Relaxed structures from a DFT study of these cases:
- tetrakis(dimethylamido)hafnium adsorbed on a full inhibitor layer of (dimethylamino)trimethylsilane (bound by SiMe3(NMe2) + H* → SiC3H9* + C2H7N; 3.4 per nm²) on amorphous InGaZnO4 with 6.9 OH per nm²
- the reaction O-H* + Hf(NMe2)4 → O-Hf(NMe2)3* + HNMe2 (Hf(NMe2)4 = tetrakis(dimethylamido)hafnium) at a full inhibitor layer of (dimethylamino)trimethylsilane (bound by SiMe3(NMe2) + H* → SiC3H9* + C2H7N; 3.4 per nm²) on amorphous InGaZnO4 with 6.9 OH per nm²
- the reaction O-[C3H9Si]* + Hf(NMe2)4 → O-Hf(NMe2)3* + [C3H9Si]NMe2 (Hf(NMe2)4 = tetrakis(dimethylamido)hafnium) at a full inhibitor layer of (dimethylamino)trimethylsilane (bound by SiMe3(NMe2) + H* → SiC3H9* + C2H7N; 3.4 per nm²) on amorphous InGaZnO4 with 6.9 OH per nm²
- tetrakis(dimethylamido)hafnium adsorbed on a full inhibitor layer of (dimethylamino)trimethylsilane (bound by SiMe3(NMe2) + H* → SiC3H9* + C2H7N; 3.4 per nm²), less one molecule per cell, on amorphous InGaZnO4 with 6.9 OH per nm²
- the reaction O-H* + Hf(NMe2)4 → O-Hf(NMe2)3* + HNMe2 (Hf(NMe2)4 = tetrakis(dimethylamido)hafnium) at a full inhibitor layer of (dimethylamino)trimethylsilane (bound by SiMe3(NMe2) + H* → SiC3H9* + C2H7N; 3.4 per nm²), less one molecule per cell, on amorphous InGaZnO4 with 6.9 OH per nm²
- the reaction O-[C3H9Si]* + Hf(NMe2)4 → O-Hf(NMe2)3* + [C3H9Si]NMe2 (Hf(NMe2)4 = tetrakis(dimethylamido)hafnium) at a full inhibitor layer of (dimethylamino)trimethylsilane (bound by SiMe3(NMe2) + H* → SiC3H9* + C2H7N; 3.4 per nm²), less one molecule per cell, on amorphous InGaZnO4 with 6.9 OH per nm²

They can include metastable forms and reference structures, such as a clean host or a free molecule. Learned potentials proposed many of the starting structures, and made any amorphous part.

A slab (C17Ga12H62HfIn12N4O55Si3Zn12), relaxed in r2SCAN+rVV10 with the first 49 atoms held:
178
Lattice="10.829 0 0 0.3179 10.7511 0 0 0 35" pbc="T T F"
H 6.159 1.301 6.038
H 9.985 6.903 6
O 6.706 1.677 6.732
H 1.831 8.44 6.737
O 10.09 6.826 6.95
O 8.868 9.608 7.05
H 6.772 5.285 7.134
O 2.513 8.651 7.381
H 3.297 10.146 7.561
Zn 3.717 7.121 7.902
Zn 6.086 3.032 8.03
O 6.423 4.947 7.963
O 2.601 5.678 8.016
In 7.698 0.346 8.124
Zn 0.766 6.134 8.088
Ga 9.493 8.29 8.071
O 3.888 10.652 8.162
O 5.386 7.717 8.442
O 4.489 2.702 9.114
O 0.259 7.92 9.051
O 1.716 3.176 9.243
Zn 1.709 9.127 9.236
Ga 4.83 9.322 9.173
O 7.258 2.042 9.269
In 2.622 1.39 9.402
H 9.552 5.044 9.396
O 10.501 5.272 9.447
O 6.345 10.305 9.376
O 8.415 7.617 9.45
In 3.377 4.463 9.578
In 6.727 6.307 9.645
O 9.246 10.389 9.787
O 0.994 0.127 9.881
O 3.435 8.629 10.243
In 5.629 1.426 10.6
O 8.09 4.944 10.619
O 4.987 5.459 10.582
Ga 10.218 0.599 10.681
O 9.913 2.411 10.734
Zn 8.079 2.971 10.749
In 10.23 7.105 10.838
In 7.68 9.351 10.783
In 0.573 3.853 10.89
O 3.678 0.929 11.12
O 2.184 5.177 11.183
Zn 4.381 7.154 11.381
O 6.287 7.765 11.385
O 6.467 2.804 11.964
Zn 2.419 8.977 11.968
O 0.558 8.507 11.886
O 6.593 0.079 11.968
O 1.539 2.354 12.107
O 10.395 5.539 12.21
Zn 5.674 4.573 12.285
Ga 8.676 4.978 12.442
O 9.96 0.346 12.523
O 8.758 8.314 12.471
Ga 2.896 1.186 12.863
O 3.31 7.319 12.908
Ga 7.095 7.539 13.069
Ga 10.272 9.342 13.089
O 8.898 3.297 13.204
O 7.176 5.715 13.214
In 2.32 5.426 13.279
O 3.052 10.103 13.324
In 10.753 2.186 13.439
In 6.573 1.27 13.593
O 4.262 4.58 13.646
O 4.47 1.629 13.866
O 6.014 8.455 14.207
Zn 4.099 8.611 14.174
O 1.632 1.34 14.442
O 0.952 4.062 14.504
Ga 4.734 3.215 14.751
O 10.79 9.609 14.836
O 1.394 6.553 14.864
O 7.467 0.026 15.031
O 6.609 2.948 15.034
Ga 8.414 3.384 15.018
Zn 1.885 10.299 15.18
H 1.891 7.273 15.309
O 9.744 2.13 15.45
O 9.117 4.998 15.499
Ga 6.951 9.239 15.605
Zn 9.245 0.319 15.737
Ga 0.219 5.349 15.742
O 2.892 8.702 15.743
O 8.283 7.991 15.797
H 5.253 5.701 15.907
In 1.488 2.576 16.081
O 3.623 3.116 16.259
Zn 10.262 8.472 16.315
H 3.41 8.843 16.547
Ga 8.544 6.373 16.625
H 4.965 7.191 16.791
H 3.791 3.824 16.892
H 3.812 5.883 16.924
C 4.883 6.101 16.859
O 10.369 6.698 16.941
O 5.688 9.435 16.898
O 1.425 0.69 16.997
O 0.832 4.223 17.203
H 5.569 10.346 17.184
O 10.012 10.107 17.395
H 0.629 0.427 17.482
H 5.893 3.092 17.886
O 7.493 5.829 17.937
H 6.985 0.692 18.042
H 8.273 1.854 18.346
Si 5.934 5.568 18.321
H 2.411 6.42 18.465
H 2.871 10.149 18.624
C 7.791 0.951 18.735
C 5.793 3.758 18.747
H 3.94 8.733 18.682
H 7.692 8.467 18.794
H 2.998 3.14 18.924
Si 0.909 4.488 18.856
Si 9.341 10.313 18.895
H 0.833 6.933 19.038
H 9.328 4.985 19.25
C 1.611 6.18 19.17
H 4.875 3.506 19.279
C 3.208 9.318 19.261
H 6.623 3.532 19.423
H 9.231 7.891 19.44
C 8.53 8.732 19.444
H 1.643 2.166 19.451
C 2.069 3.171 19.495
H 9.685 3.276 19.523
H 2.354 8.669 19.461
C 10.071 4.291 19.65
H 4.263 0.824 19.662
H 7.329 1.213 19.69
H 5.603 7.627 19.671
H 5.702 10.199 19.708
C 5.485 6.554 19.838
H 10.756 1.045 19.891
C 10.351 0.054 20.111
H 4.451 6.379 20.148
H 0.676 10.102 20.113
H 2.023 6.28 20.177
C 4.889 10.7 20.257
H 2.337 3.372 20.536
H 8.137 8.825 20.461
N 3.779 9.801 20.5
H 10.156 4.475 20.726
H 6.138 6.266 20.668
H 9.948 0.093 21.128
H 4.991 0.321 21.199
H 0.377 6.878 21.666
H 2.451 1.565 21.917
H 6.087 8.381 21.889
H 0.405 8.591 22.104
H 2.39 5.471 22.272
C 0.752 7.599 22.409
Hf 3.27 9.309 22.406
H 0.782 1.732 22.473
N 2.198 7.568 22.517
C 1.795 1.426 22.778
C 6.223 8.667 22.935
C 2.674 6.278 22.968
H 7.007 9.442 22.973
H 3.763 6.278 23.051
N 1.835 0.052 23.22
H 0.265 7.358 23.368
H 6.613 7.788 23.472
N 4.979 9.142 23.503
H 2.121 2.12 23.569
H 2.26 6.007 23.953
H 10.765 0.059 24.16
C 1.309 10.573 24.373
H 1.353 9.524 24.684
C 5.144 9.551 24.882
H 5.898 10.346 24.982
H 1.295 0.437 25.234
H 4.204 9.932 25.288
H 5.47 8.713 25.518

A slab (C17Ga12H62HfIn12N4O55Si3Zn12), relaxed in r2SCAN+rVV10 with the first 49 atoms held:
178
Lattice="10.829 0 0 0.3179 10.7511 0 0 0 35" pbc="T T F"
H 6.159 1.301 6.038
H 9.985 6.903 6
O 6.706 1.677 6.732
H 1.831 8.44 6.737
O 10.09 6.826 6.95
O 8.868 9.608 7.05
H 6.772 5.285 7.134
O 2.513 8.651 7.381
H 3.297 10.146 7.561
Zn 3.717 7.121 7.902
Zn 6.086 3.032 8.03
O 6.423 4.947 7.963
O 2.601 5.678 8.016
In 7.698 0.346 8.124
Zn 0.766 6.134 8.088
Ga 9.493 8.29 8.071
O 3.888 10.652 8.162
O 5.386 7.717 8.442
O 4.489 2.702 9.114
O 0.259 7.92 9.051
O 1.716 3.176 9.243
Zn 1.709 9.127 9.236
Ga 4.83 9.322 9.173
O 7.258 2.042 9.269
In 2.622 1.39 9.402
H 9.552 5.044 9.396
O 10.501 5.272 9.447
O 6.345 10.305 9.376
O 8.415 7.617 9.45
In 3.377 4.463 9.578
In 6.727 6.307 9.645
O 9.246 10.389 9.787
O 0.994 0.127 9.881
O 3.435 8.629 10.243
In 5.629 1.426 10.6
O 8.09 4.944 10.619
O 4.987 5.459 10.582
Ga 10.218 0.599 10.681
O 9.913 2.411 10.734
Zn 8.079 2.971 10.749
In 10.23 7.105 10.838
In 7.68 9.351 10.783
In 0.573 3.853 10.89
O 3.678 0.929 11.12
O 2.184 5.177 11.183
Zn 4.381 7.154 11.381
O 6.287 7.765 11.385
O 6.467 2.804 11.964
Zn 2.419 8.977 11.968
O 0.559 8.508 11.882
O 6.593 0.079 11.968
O 1.539 2.359 12.112
O 10.397 5.538 12.211
Zn 5.673 4.572 12.287
Ga 8.679 4.976 12.44
O 9.96 0.346 12.523
O 8.758 8.313 12.471
Ga 2.896 1.188 12.863
O 3.307 7.319 12.906
Ga 7.096 7.534 13.066
Ga 10.273 9.341 13.086
O 8.902 3.299 13.206
O 7.179 5.711 13.215
In 2.316 5.429 13.281
O 3.05 10.105 13.323
In 10.754 2.186 13.444
In 6.569 1.267 13.595
O 4.262 4.588 13.653
O 4.468 1.632 13.868
O 6.009 8.444 14.2
Zn 4.094 8.612 14.174
O 1.634 1.343 14.446
O 0.954 4.065 14.519
Ga 4.737 3.218 14.752
O 10.789 9.606 14.832
O 1.383 6.562 14.864
O 7.455 0.016 15.035
O 6.61 2.947 15.03
Ga 8.415 3.384 15.021
Zn 1.886 10.304 15.183
H 1.888 7.277 15.31
O 9.741 2.125 15.449
O 9.123 4.991 15.517
Ga 6.939 9.225 15.599
Zn 9.239 0.314 15.723
O 2.887 8.704 15.742
Ga 0.223 5.354 15.759
O 8.275 7.982 15.799
H 5.118 5.649 16.031
In 1.501 2.585 16.083
O 3.636 3.131 16.267
Zn 10.26 8.466 16.306
H 3.414 8.849 16.539
Ga 8.536 6.367 16.634
H 3.759 3.892 16.847
H 4.904 7.178 16.86
O 5.643 9.402 16.862
O 1.417 0.705 17.005
C 4.811 6.094 16.985
O 10.362 6.7 16.954
H 3.743 5.899 17.133
O 0.879 4.248 17.219
H 5.571 10.289 17.226
O 10.012 10.107 17.381
H 0.601 0.449 17.46
H 7.036 0.793 17.879
O 7.476 5.791 17.927
H 5.726 3.12 18.16
H 8.314 1.908 18.336
Si 5.934 5.616 18.413
H 3.755 0.836 18.583
C 7.787 1.001 18.648
H 7.512 8.576 18.633
H 2.323 9.748 18.561
Si 9.271 10.308 18.847
H 3.042 3.189 18.894
Si 0.901 4.433 18.885
H 2.437 6.395 18.856
H 3.735 8.738 18.915
C 5.755 3.847 18.975
H 0.759 6.884 19.078
H 9.271 4.735 19.153
C 1.499 6.13 19.349
H 9.004 7.884 19.284
C 8.351 8.762 19.308
H 5.352 10.542 19.258
H 1.745 2.123 19.382
C 2.933 9.335 19.377
C 4.159 0.411 19.514
C 2.119 3.147 19.473
H 9.76 3.069 19.505
H 7.252 1.236 19.571
H 6.634 3.612 19.583
H 4.878 3.698 19.606
C 10.049 4.118 19.612
H 5.618 7.768 19.621
H 0.139 0.654 19.846
C 5.555 6.71 19.877
H 2.316 8.656 19.965
H 4.517 1.243 20.127
N 3.477 10.382 20.22
C 10.557 10.652 20.154
H 4.547 6.517 20.254
H 7.945 8.834 20.32
H 1.673 6.182 20.429
H 11.115 9.742 20.392
H 2.393 3.303 20.52
H 10.063 4.343 20.683
H 6.26 6.516 20.691
H 9.769 0.252 21.077
H 0.609 2.195 21.512
H 5.883 9.406 21.571
H 6.684 0.006 21.796
Hf 3.291 10.533 22.244
C 6.268 10.116 22.312
H 3.09 6.696 22.415
C 0.714 2.163 22.593
H 0.796 7.645 22.649
H 4.478 7.754 22.689
N 4.876 0.146 22.888
H 0.983 3.173 22.941
N 2.612 8.71 22.859
N 1.695 1.184 22.983
H 10.554 1.933 23.021
C 3.456 7.546 23.014
H 6.817 9.537 23.072
H 0.63 9.333 23.161
H 6.086 1.823 23.316
C 1.25 8.439 23.265
C 5.376 1.14 23.809
H 3.5 7.207 24.061
H 4.56 1.745 24.209
H 1.192 8.105 24.313
C 1.782 1.073 24.431
H 2.51 0.301 24.729
H 5.906 0.683 24.659
H 0.819 0.787 24.879
H 2.106 2.013 24.902

A slab (C17Ga12H62HfIn12N4O55Si3Zn12), relaxed in r2SCAN+rVV10 with the first 49 atoms held:
178
Lattice="10.829 0 0 0.3179 10.7511 0 0 0 35" pbc="T T F"
H 6.159 1.301 6.038
H 9.985 6.903 6
O 6.706 1.677 6.732
H 1.831 8.44 6.737
O 10.09 6.826 6.95
O 8.868 9.608 7.05
H 6.772 5.285 7.134
O 2.513 8.651 7.381
H 3.297 10.146 7.561
Zn 3.717 7.121 7.902
Zn 6.086 3.032 8.03
O 6.423 4.947 7.963
O 2.601 5.678 8.016
In 7.698 0.346 8.124
Zn 0.766 6.134 8.088
Ga 9.493 8.29 8.071
O 3.888 10.652 8.162
O 5.386 7.717 8.442
O 4.489 2.702 9.114
O 0.259 7.92 9.051
O 1.716 3.176 9.243
Zn 1.709 9.127 9.236
Ga 4.83 9.322 9.173
O 7.258 2.042 9.269
In 2.622 1.39 9.402
H 9.552 5.044 9.396
O 10.501 5.272 9.447
O 6.345 10.305 9.376
O 8.415 7.617 9.45
In 3.377 4.463 9.578
In 6.727 6.307 9.645
O 9.246 10.389 9.787
O 0.994 0.127 9.881
O 3.435 8.629 10.243
In 5.629 1.426 10.6
O 8.09 4.944 10.619
O 4.987 5.459 10.582
Ga 10.218 0.599 10.681
O 9.913 2.411 10.734
Zn 8.079 2.971 10.749
In 10.23 7.105 10.838
In 7.68 9.351 10.783
In 0.573 3.853 10.89
O 3.678 0.929 11.12
O 2.184 5.177 11.183
Zn 4.381 7.154 11.381
O 6.287 7.765 11.385
O 6.467 2.804 11.964
Zn 2.419 8.977 11.968
O 0.558 8.509 11.886
O 6.593 0.08 11.965
O 1.541 2.359 12.111
O 10.394 5.538 12.21
Zn 5.671 4.571 12.286
Ga 8.675 4.977 12.44
O 9.959 0.348 12.522
O 8.757 8.315 12.469
Ga 2.898 1.187 12.863
O 3.311 7.319 12.909
Ga 7.096 7.541 13.071
Ga 10.27 9.344 13.089
O 8.902 3.3 13.208
O 7.176 5.715 13.216
In 2.317 5.427 13.279
O 3.051 10.104 13.324
In 10.754 2.185 13.44
In 6.575 1.269 13.59
O 4.256 4.576 13.646
O 4.472 1.625 13.865
O 6.017 8.465 14.204
Zn 4.102 8.613 14.172
O 1.631 1.342 14.444
O 0.944 4.061 14.512
Ga 4.731 3.212 14.752
O 10.791 9.612 14.834
O 1.385 6.554 14.86
O 7.482 0.026 15.02
O 6.608 2.945 15.027
Ga 8.415 3.377 15.021
Zn 1.884 10.301 15.175
H 1.887 7.274 15.3
O 9.747 2.127 15.458
O 9.109 4.979 15.538
Ga 6.967 9.24 15.601
O 2.887 8.699 15.736
Zn 9.249 0.318 15.755
Ga 0.222 5.347 15.755
H 5.269 5.758 15.835
O 8.287 7.978 15.77
In 1.482 2.578 16.083
O 3.618 3.087 16.25
Zn 10.262 8.462 16.296
Ga 8.537 6.375 16.635
H 3.387 8.824 16.554
H 3.815 5.871 16.841
C 4.883 6.107 16.801
H 4.961 7.199 16.793
O 10.364 6.696 16.94
O 5.735 9.471 16.914
O 1.432 0.693 17
H 3.831 3.71 16.954
H 5.569 10.401 17.103
O 0.878 4.239 17.215
O 10.003 10.083 17.398
H 0.65 0.426 17.503
H 6.248 3.133 17.559
O 7.464 5.924 17.968
Si 5.915 5.506 18.249
H 6.963 0.532 18.304
H 8.23 1.753 18.423
C 5.895 3.649 18.457
H 2.367 6.438 18.508
H 4.042 8.77 18.547
H 3.001 10.203 18.611
H 4.938 3.206 18.739
C 7.829 0.849 18.89
Si 0.897 4.508 18.871
Si 9.444 10.264 18.946
H 0.762 6.962 18.997
H 7.816 8.39 19.023
H 2.038 2.27 19.132
C 3.277 9.285 19.148
H 9.283 4.903 19.169
C 1.538 6.22 19.188
H 2.399 8.642 19.2
H 6.596 3.412 19.262
H 9.702 3.203 19.427
H 9.435 7.826 19.435
H 3.126 3.616 19.505
C 2.096 3.263 19.59
C 10.036 4.232 19.589
C 8.734 8.656 19.556
H 0.112 1.027 19.75
C 5.347 6.304 19.833
H 5.358 7.394 19.76
H 7.471 1.128 19.884
H 5.735 10.119 19.887
H 4.269 0.723 19.975
C 10.525 0.064 20.056
H 4.331 6.004 20.104
H 0.838 10.098 20.079
H 1.911 6.358 20.206
C 4.874 10.519 20.444
N 3.769 9.578 20.474
H 8.491 8.72 20.621
H 1.894 3.137 20.657
H 10.062 4.397 20.671
H 6.01 6.019 20.655
H 10.168 0.183 21.084
H 4.907 0.001 21.461
H 10.943 6.97 21.633
H 6.403 8.471 21.742
H 2.54 1.237 21.877
H 0.354 8.651 22.134
H 1.924 5.307 22.165
Hf 3.327 8.961 22.349
C 0.578 7.613 22.396
N 2.01 7.401 22.482
H 1.019 1.504 22.738
C 6.372 8.263 22.813
C 2.054 1.142 22.851
H 3.401 5.9 22.946
C 2.321 6.045 22.882
H 6.795 7.258 22.964
N 5.02 8.353 23.312
H 7.045 8.974 23.319
N 2.412 10.521 23.304
H 10.906 7.394 23.352
H 2.56 1.826 23.551
H 1.881 5.797 23.861
H 0.695 10.689 24.527
C 1.745 10.359 24.578
C 4.947 8.055 24.728
H 5.29 7.032 24.944
H 1.738 9.307 24.883
H 3.917 8.135 25.092
H 5.563 8.742 25.328
H 1.91 0.186 25.38

A slab (C9Ga12H38In12O55Si3Zn12), relaxed in r2SCAN+rVV10 with the first 49 atoms held:
141
Lattice="10.829 0 0 0.3179 10.7511 0 0 0 30" pbc="T T F"
H 6.159 1.301 6.038
H 9.985 6.903 6
O 6.706 1.677 6.732
H 1.831 8.44 6.737
O 10.09 6.826 6.95
O 8.868 9.608 7.05
H 6.772 5.285 7.134
O 2.513 8.651 7.381
H 3.297 10.146 7.561
Zn 3.717 7.121 7.902
Zn 6.086 3.032 8.03
O 6.423 4.947 7.963
O 2.601 5.678 8.016
In 7.698 0.346 8.124
Zn 0.766 6.134 8.088
Ga 9.493 8.29 8.071
O 3.888 10.652 8.162
O 5.386 7.717 8.442
O 4.489 2.702 9.114
O 0.259 7.92 9.051
O 1.716 3.176 9.243
Zn 1.709 9.127 9.236
Ga 4.83 9.322 9.173
O 7.258 2.042 9.269
In 2.622 1.39 9.402
H 9.552 5.044 9.396
O 10.501 5.272 9.447
O 6.345 10.305 9.376
O 8.415 7.617 9.45
In 3.377 4.463 9.578
In 6.727 6.307 9.645
O 9.246 10.389 9.787
O 0.994 0.127 9.881
O 3.435 8.629 10.243
In 5.629 1.426 10.6
O 8.09 4.944 10.619
O 4.987 5.459 10.582
Ga 10.218 0.599 10.681
O 9.913 2.411 10.734
Zn 8.079 2.971 10.749
In 10.23 7.105 10.838
In 7.68 9.351 10.783
In 0.573 3.853 10.89
O 3.678 0.929 11.12
O 2.184 5.177 11.183
Zn 4.381 7.154 11.381
O 6.287 7.765 11.385
O 6.467 2.804 11.964
Zn 2.419 8.977 11.968
O 0.559 8.509 11.883
O 6.593 0.08 11.968
O 1.541 2.359 12.11
O 10.396 5.538 12.211
Zn 5.671 4.572 12.288
Ga 8.676 4.978 12.439
O 9.961 0.348 12.524
O 8.758 8.314 12.471
Ga 2.897 1.188 12.863
O 3.308 7.317 12.907
Ga 7.097 7.538 13.068
Ga 10.273 9.342 13.087
O 8.9 3.3 13.208
O 7.177 5.714 13.216
In 2.317 5.425 13.281
O 3.051 10.105 13.321
In 10.756 2.191 13.443
In 6.569 1.272 13.592
O 4.258 4.576 13.648
O 4.468 1.626 13.873
O 6.012 8.453 14.203
Zn 4.097 8.612 14.168
O 1.632 1.341 14.445
O 0.956 4.062 14.518
Ga 4.732 3.213 14.757
O 10.791 9.607 14.834
O 1.386 6.561 14.862
O 7.457 0.025 15.031
O 6.609 2.95 15.031
Ga 8.414 3.386 15.021
Zn 1.889 10.299 15.181
H 1.89 7.275 15.309
O 9.747 2.133 15.452
O 9.124 4.992 15.521
Ga 6.944 9.236 15.603
Zn 9.244 0.321 15.712
O 2.899 8.703 15.741
Ga 0.227 5.353 15.757
O 8.281 7.991 15.787
H 5.215 5.581 15.919
In 1.495 2.568 16.09
O 3.633 3.106 16.272
Zn 10.254 8.476 16.313
H 3.433 8.856 16.533
Ga 8.542 6.376 16.627
H 4.948 7.159 16.629
C 4.85 6.086 16.82
H 3.773 3.838 16.884
H 3.774 5.898 16.912
O 5.666 9.425 16.886
O 1.439 0.674 17.002
O 10.367 6.705 16.953
O 0.887 4.243 17.213
H 5.591 10.326 17.212
O 9.996 10.125 17.38
H 0.635 0.41 17.473
H 6.981 0.751 17.851
O 7.458 5.846 17.919
H 5.677 3.213 18.243
H 8.209 1.924 18.297
Si 5.891 5.717 18.339
C 7.717 1.001 18.62
H 7.633 8.516 18.701
H 2.543 6.303 18.798
Si 9.269 10.366 18.846
Si 0.895 4.441 18.877
C 5.678 3.989 19.013
H 0.9 6.895 19.038
H 3.004 3.133 19.095
H 1.618 2.078 19.224
H 9.304 4.967 19.176
C 1.601 6.106 19.316
H 5.43 7.958 19.287
H 9.62 3.243 19.385
H 9.14 7.962 19.437
C 8.434 8.797 19.388
H 7.172 1.228 19.54
C 1.994 3.066 19.501
H 4.778 3.882 19.62
C 10.015 4.243 19.579
H 6.533 3.788 19.666
C 5.445 6.938 19.677
H 10.705 1.064 19.863
C 10.245 0.103 20.099
H 4.458 6.72 20.091
H 0.531 10.108 20.154
H 1.795 6.171 20.39
H 7.986 8.908 20.379
H 6.167 6.896 20.495
H 2.08 3.091 20.591
H 10.045 4.374 20.665
H 9.805 0.191 21.096

A slab (C9Ga12H38In12O55Si3Zn12), relaxed in r2SCAN+rVV10 with the first 49 atoms held:
141
Lattice="10.829 0 0 0.3179 10.7511 0 0 0 30" pbc="T T F"
H 6.159 1.301 6.038
H 9.985 6.903 6
O 6.706 1.677 6.732
H 1.831 8.44 6.737
O 10.09 6.826 6.95
O 8.868 9.608 7.05
H 6.772 5.285 7.134
O 2.513 8.651 7.381
H 3.297 10.146 7.561
Zn 3.717 7.121 7.902
Zn 6.086 3.032 8.03
O 6.423 4.947 7.963
O 2.601 5.678 8.016
In 7.698 0.346 8.124
Zn 0.766 6.134 8.088
Ga 9.493 8.29 8.071
O 3.888 10.652 8.162
O 5.386 7.717 8.442
O 4.489 2.702 9.114
O 0.259 7.92 9.051
O 1.716 3.176 9.243
Zn 1.709 9.127 9.236
Ga 4.83 9.322 9.173
O 7.258 2.042 9.269
In 2.622 1.39 9.402
H 9.552 5.044 9.396
O 10.501 5.272 9.447
O 6.345 10.305 9.376
O 8.415 7.617 9.45
In 3.377 4.463 9.578
In 6.727 6.307 9.645
O 9.246 10.389 9.787
O 0.994 0.127 9.881
O 3.435 8.629 10.243
In 5.629 1.426 10.6
O 8.09 4.944 10.619
O 4.987 5.459 10.582
Ga 10.218 0.599 10.681
O 9.913 2.411 10.734
Zn 8.079 2.971 10.749
In 10.23 7.105 10.838
In 7.68 9.351 10.783
In 0.573 3.853 10.89
O 3.678 0.929 11.12
O 2.184 5.177 11.183
Zn 4.381 7.154 11.381
O 6.287 7.765 11.385
O 6.467 2.804 11.964
Zn 2.419 8.977 11.968
O 0.556 8.513 11.885
O 6.6 0.081 11.966
O 1.536 2.358 12.116
O 10.396 5.541 12.211
Zn 5.66 4.564 12.296
Ga 8.674 4.981 12.435
O 9.95 0.35 12.522
O 8.757 8.313 12.478
Ga 2.894 1.189 12.864
O 3.309 7.319 12.903
Ga 7.092 7.536 13.067
Ga 10.272 9.347 13.091
O 8.912 3.316 13.221
O 7.174 5.711 13.216
In 2.308 5.435 13.276
O 3.044 10.109 13.322
In 10.75 2.179 13.449
In 6.568 1.252 13.602
O 4.24 4.572 13.666
O 4.476 1.627 13.845
O 6.011 8.454 14.197
Zn 4.093 8.613 14.169
O 1.617 1.342 14.458
O 0.951 4.068 14.527
Ga 4.729 3.209 14.756
O 1.365 6.579 14.83
O 10.783 9.635 14.837
O 6.611 2.938 15.019
Ga 8.416 3.397 15.027
O 7.436 0.007 15.064
Zn 1.9 10.305 15.194
H 1.884 7.276 15.289
O 9.736 2.132 15.464
O 9.106 4.993 15.588
Ga 6.914 9.211 15.627
Zn 9.214 0.328 15.75
O 2.889 8.695 15.738
Ga 0.231 5.368 15.757
H 5.749 5.572 15.891
O 8.266 7.991 15.866
In 1.482 2.598 16.096
O 3.655 3.015 16.291
Zn 10.254 8.492 16.297
H 3.465 8.855 16.501
H 4.219 5.356 16.746
Ga 8.585 6.39 16.719
C 5.204 5.82 16.813
H 5.073 6.907 16.817
O 5.509 9.401 16.77
H 4.036 2.332 16.858
O 10.413 6.734 16.941
O 1.492 0.717 17.036
O 0.898 4.281 17.221
O 9.983 10.115 17.4
H 0.695 0.465 17.522
H 6.72 3.008 17.512
H 5.722 9.881 17.574
O 7.666 5.989 18.183
H 2.982 6.457 18.159
Si 6.185 5.313 18.327
H 1.396 7.194 18.421
H 6.895 0.288 18.457
C 6.392 3.451 18.457
H 9.532 1.979 18.84
H 5.472 2.943 18.761
Si 1.255 4.768 18.789
C 2.088 6.434 18.783
H 7.258 9.286 18.816
H 3.401 3.552 18.948
Si 9.511 10.289 18.972
C 7.648 10.268 19.101
H 7.148 3.228 19.216
H 2.056 2.453 19.275
C 2.431 3.468 19.441
H 9.732 5.358 19.354
H 0.077 1.218 19.649
C 9.817 1.198 19.552
H 9.893 7.923 19.581
C 10.553 4.829 19.842
H 2.389 6.702 19.8
H 5.23 7.025 19.84
C 5.438 5.955 19.91
H 0.484 8.901 19.96
C 10.221 8.89 19.973
H 10.204 3.83 20.106
H 7.321 10.472 20.124
H 4.508 5.448 20.17
H 9.398 1.471 20.524
H 2.594 3.585 20.516
H 6.146 5.804 20.729
H 10.779 5.357 20.773
H 9.897 8.95 21.016
